Relaxed structures from a DFT study of the reaction Si-Si + H2O → Si-OH + H-Si of one molecule with one Si-Si bond in silicon-rich hydrogenated amorphous silicon nitride (SiN:H) with 13% H (modelled as Si52N56H16)

They can include metastable forms, forms that only their symmetry keeps from distorting, and reference structures, such as a clean host or a free molecule. Many lattices were held, and may come from another functional. Learned potentials proposed many of the starting structures, and made any amorphous part.

A cell of the film with the gas or its products, at a minimum along the reaction's path (18 H, 56 N, 1 O and 52 Si atoms), relaxed in r2SCAN+rVV10:
127
Lattice="11.2671 -0.0066 -0.0688 -0.0067 11.2445 -0.048 -0.0685 -0.0476 11.0235" pbc="T T T"
Si 9.151 6.71 0.14
H 11.211 4.282 0.206
H 5.449 8.614 0.22
H 9.607 1.228 0.527
Si 1.986 0.155 0.582
H 0.547 0.454 0.594
N 2.823 1.631 0.612
N 4.845 5.873 0.566
Si 2.304 7.353 0.562
Si 3.492 4.753 0.733
N 7.719 5.944 0.722
Si 0.161 8.384 0.78
Si 8.193 1.136 0.919
H 10.209 10.778 1.132
N 7.533 2.667 1.357
N 2.232 5.781 1.356
N 5.084 0.743 1.501
N 10.059 7.513 1.454
N 3.553 8.156 1.621
N 4.102 3.583 1.914
Si 4.744 6.96 1.915
Si 3.815 1.868 2.011
N 2.285 10.534 2.003
H 0.055 3.823 2.131
N 10.423 10.777 2.133
N 7.77 0.167 2.267
Si 0.651 9.925 2.347
Si 7.282 5.943 2.385
N 6.301 7.376 2.396
Si 6.115 0.255 2.739
Si 3.49 9.47 2.737
N 6.547 4.512 3.044
Si 7.325 2.938 3.086
Si 2.44 5.893 3.074
N 5.418 9.946 3.114
Si 9.013 10.659 3.072
Si 9.436 7.648 3.185
Si 4.851 4.446 3.276
N 4.156 6.009 3.254
N 8.357 9.048 3.323
N 8.625 6.136 3.351
Si 6.624 8.667 3.456
Si 0.422 3.822 3.555
H 0.622 9.256 3.628
N 3.337 1.498 3.715
N 6.15 1.732 3.743
N 2.015 4.395 3.777
H 1.174 11.175 3.946
N 1.637 7.055 4.027
N 8.798 3.128 4.092
N 0.257 2.257 4.239
Si 1.692 1.222 4.414
Si 9.092 4.864 4.447
N 10.804 4.985 4.379
N 9.385 0.296 4.557
H 4.767 10.175 4.607
Si 4.768 2.039 4.734
N 10.372 7.67 4.666
N 4.506 3.736 4.815
Si 2.361 8.495 4.793
Si 9.944 1.899 4.906
Si 0.28 6.449 4.941
H 5.679 7.253 5.011
N 6.319 8.047 5
Si 2.87 4.225 5.284
O 4.122 10.259 5.368
N 1.082 9.407 5.749
H 8.494 5.173 5.763
Si 9.007 10.5 5.843
H 4.321 11.103 5.852
Si 10.61 8.823 5.959
N 7.229 10.444 6.039
N 1.843 1.045 6.119
N 3.344 7.771 6.104
H 7.642 1.724 6.238
N 5.09 1.33 6.349
N 0.885 6.436 6.543
Si 6.426 8.935 6.453
Si 2.649 6.232 6.577
H 10.37 4.474 6.713
Si 6.732 0.719 6.827
N 10.227 1.904 6.775
Si 2.142 2.647 6.77
Si 1.664 10.702 6.768
H 8.102 7.376 6.948
Si 4.163 8.895 7.174
N 7.455 7.992 7.439
Si 10.181 0.241 7.535
Si 4.212 2.258 7.568
Si 10.691 3.378 7.623
N 10.331 8.169 7.642
N 3.137 10.267 7.566
H 7.462 3.398 7.905
N 1.161 3.385 8.007
N 0.457 10.827 8.02
H 5.086 3.333 8.084
Si 0.368 7.064 8.073
N 2.924 5.849 8.264
H 5.815 5.886 8.571
N 1.54 8.166 8.668
N 4.271 8.195 8.813
N 9.144 10.695 8.763
N 3.367 1.447 8.883
Si 7.842 0.574 9.041
Si 1.849 4.679 8.98
Si 8.214 2.904 9.102
N 9.791 3.659 9.096
Si 7.155 7.709 9.073
Si 9.629 9.004 9.117
Si 3.419 10.996 9.06
N 0.42 5.704 9.252
N 6.519 6.113 9.275
Si 2.906 7.313 9.29
Si 0.961 9.669 9.275
Si 5.415 8.989 9.831
N 4.924 10.663 9.786
N 8.626 7.862 9.948
Si 10.43 4.943 10.141
N 2.201 10.457 10.142
N 10.931 9.197 10.247
Si 3.51 2.398 10.294
N 2.863 3.993 10.271
N 5.245 2.277 10.462
N 7.228 0.359 10.664
Si 6.273 5.42 10.807
Si 5.551 0.62 10.881
Si 6.664 3.211 10.892

A cell of the film after the reaction (18 H, 56 N, 1 O and 52 Si atoms), relaxed in r2SCAN+rVV10:
127
Lattice="11.2671 -0.0066 -0.0688 -0.0067 11.2445 -0.048 -0.0685 -0.0476 11.0235" pbc="T T T"
Si 9.178 6.709 0.161
H 5.562 8.622 0.22
H 11.199 4.283 0.281
H 0.512 0.544 0.429
H 9.649 1.325 0.423
Si 1.943 0.236 0.517
N 2.792 1.703 0.603
N 4.871 5.952 0.629
N 7.764 5.9 0.731
Si 2.414 7.518 0.672
Si 3.525 4.834 0.777
Si 0.214 8.419 0.849
Si 8.262 1.209 0.901
H 10.363 10.913 1.163
N 7.52 2.694 1.361
N 2.304 5.916 1.422
N 10.128 7.488 1.476
N 4.921 0.579 1.596
N 3.694 8.364 1.73
N 4.121 3.635 1.937
N 2.326 10.646 1.917
Si 3.713 1.946 2.044
Si 4.791 7.047 2.005
H 0.04 3.87 2.184
N 10.569 10.863 2.162
N 7.957 0.341 2.325
Si 7.337 5.892 2.398
N 6.394 7.312 2.435
Si 0.78 9.958 2.398
Si 4.009 10.039 2.361
Si 6.275 0.288 2.718
N 5.87 9.896 2.672
Si 7.33 2.92 3.106
N 6.567 4.501 3.086
Si 2.447 5.92 3.149
Si 9.151 10.689 3.076
Si 9.522 7.603 3.216
Si 4.867 4.481 3.328
N 4.172 6.061 3.326
N 8.521 9.05 3.298
N 8.692 6.089 3.354
Si 6.808 8.674 3.353
Si 0.429 3.809 3.6
N 3.225 1.681 3.716
N 6.13 1.729 3.72
H 0.638 9.288 3.68
N 2.02 4.399 3.799
O 3.969 10.564 3.996
H 1.237 11.132 3.983
N 8.788 3.091 4.123
N 1.552 6.975 4.143
H 2.808 9.078 4.057
N 0.247 2.231 4.244
Si 1.68 1.219 4.428
Si 9.076 4.817 4.485
N 10.789 4.894 4.498
H 4.613 10.012 4.472
N 9.45 0.26 4.615
Si 4.731 2.004 4.729
N 4.519 3.732 4.845
N 10.328 7.587 4.786
Si 9.954 1.885 4.942
H 5.629 7.396 4.866
N 6.238 8.215 4.9
Si 0.225 6.355 5.067
Si 2.133 8.338 5.058
Si 2.873 4.191 5.306
H 8.436 5.145 5.778
N 0.954 9.359 5.887
Si 8.992 10.498 5.896
N 1.803 1.042 6.141
Si 10.511 8.773 6.061
N 7.221 10.467 6.083
N 3.292 7.72 6.228
N 5.082 1.336 6.337
H 7.644 1.727 6.279
Si 6.386 8.97 6.412
N 0.878 6.401 6.647
Si 2.646 6.158 6.681
Si 6.691 0.74 6.833
N 10.228 1.911 6.819
Si 2.127 2.639 6.799
H 10.344 4.492 6.814
Si 1.62 10.705 6.791
H 7.951 7.279 6.852
Si 4.133 8.84 7.254
N 7.371 7.937 7.374
Si 4.226 2.269 7.549
N 3.174 10.285 7.471
Si 10.167 0.248 7.584
Si 10.692 3.376 7.686
N 10.306 8.148 7.745
H 7.49 3.409 7.925
H 5.092 3.337 8.108
N 1.172 3.39 8.061
N 0.448 10.85 8.076
Si 0.363 7.06 8.166
N 2.935 5.852 8.363
H 5.813 5.891 8.603
N 1.544 8.173 8.727
N 9.124 10.699 8.815
N 3.406 1.473 8.892
N 4.28 8.21 8.866
Si 7.173 7.709 9.042
Si 3.444 11.017 9.008
Si 7.805 0.574 9.08
Si 8.207 2.905 9.137
Si 1.852 4.681 9.054
N 9.798 3.637 9.166
Si 9.636 9.026 9.201
N 0.429 5.7 9.331
N 6.52 6.132 9.299
Si 0.961 9.684 9.314
Si 2.914 7.336 9.374
Si 5.466 9.006 9.838
N 4.933 10.668 9.788
N 8.611 7.875 9.983
N 2.231 10.497 10.103
Si 10.431 4.933 10.199
Si 3.522 2.432 10.312
N 2.89 4.035 10.332
N 10.949 9.224 10.314
N 5.234 2.255 10.58
N 7.22 0.358 10.732
Si 6.273 5.457 10.843
Si 5.531 0.592 10.934
Si 6.641 3.237 10.916
